Relaxed crystal structures

K2BC3N3 (Fdd2), relaxed in r2SCAN:
{"group": "Fdd2", "cell": {"a": 10.706, "b": 13.323, "c": 8.964}, "sites": [["K", "16b", 0.0854, 0.2054, 0], ["B", "8a", 0, 0, 0.2913], ["C", "8a", 0, 0, 0.124], ["C", "16b", 0.1008, 0.4441, 0.8738], ["N", "8a", 0, 0, 0.9926], ["N", "16b", 0.0676, 0.1521, 0.6855]]}

NaLi2BN2 (I4/mmm), relaxed in r2SCAN:
{"group": "I4/mmm", "cell": {"a": 3.625, "c": 9.514}, "sites": [["Na", "2b", 0, 0, 0.5], ["Li", "4d", 0, 0.5, 0.25], ["B", "2a", 0, 0, 0], ["N", "4e", 0, 0, 0.1404]]}

Li3BN2 (C2/m), relaxed in r2SCAN:
{"group": "C2/m", "cell": {"a": 4.893, "b": 5.005, "c": 4.666, "beta": 104.77}, "sites": [["Li", "2b", 0, 0.5, 0], ["Li", "4h", 0, 0.248, 0.5], ["B", "2a", 0, 0, 0], ["N", "4i", 0.2044, 0, 0.2529]]}

Li4BN2(N3) (P4/mmm), relaxed in r2SCAN:
{"group": "P4/mmm", "cell": {"a": 3.744, "c": 8.786}, "sites": [["Li", "4i", 0, 0.5, 0.2213], ["B", "1a", 0, 0, 0], ["N", "2g", 0, 0, 0.1526], ["N", "1d", 0.5, 0.5, 0.5], ["N", "2h", 0.5, 0.5, 0.3665]]}

Ca2BN2(N3) (Pmmm), relaxed in r2SCAN:
{"group": "Pmmm", "cell": {"a": 3.408, "b": 3.288, "c": 10.341}, "sites": [["Ca", "2t", 0.5, 0.5, 0.1995], ["B", "1a", 0, 0, 0], ["N", "2q", 0, 0, 0.1297], ["N", "1d", 0.5, 0, 0.5], ["N", "2s", 0.5, 0, 0.3869]]}

Ca2BN2(N3) (I-4m2), relaxed in r2SCAN:
{"group": "I-4m2", "cell": {"a": 3.343, "c": 20.662}, "sites": [["Ca", "4f", 0, 0.5, 0.8501], ["B", "2c", 0, 0.5, 0.25], ["N", "4f", 0, 0.5, 0.1851], ["N", "2a", 0, 0, 0], ["N", "4e", 0, 0, 0.0566]]}
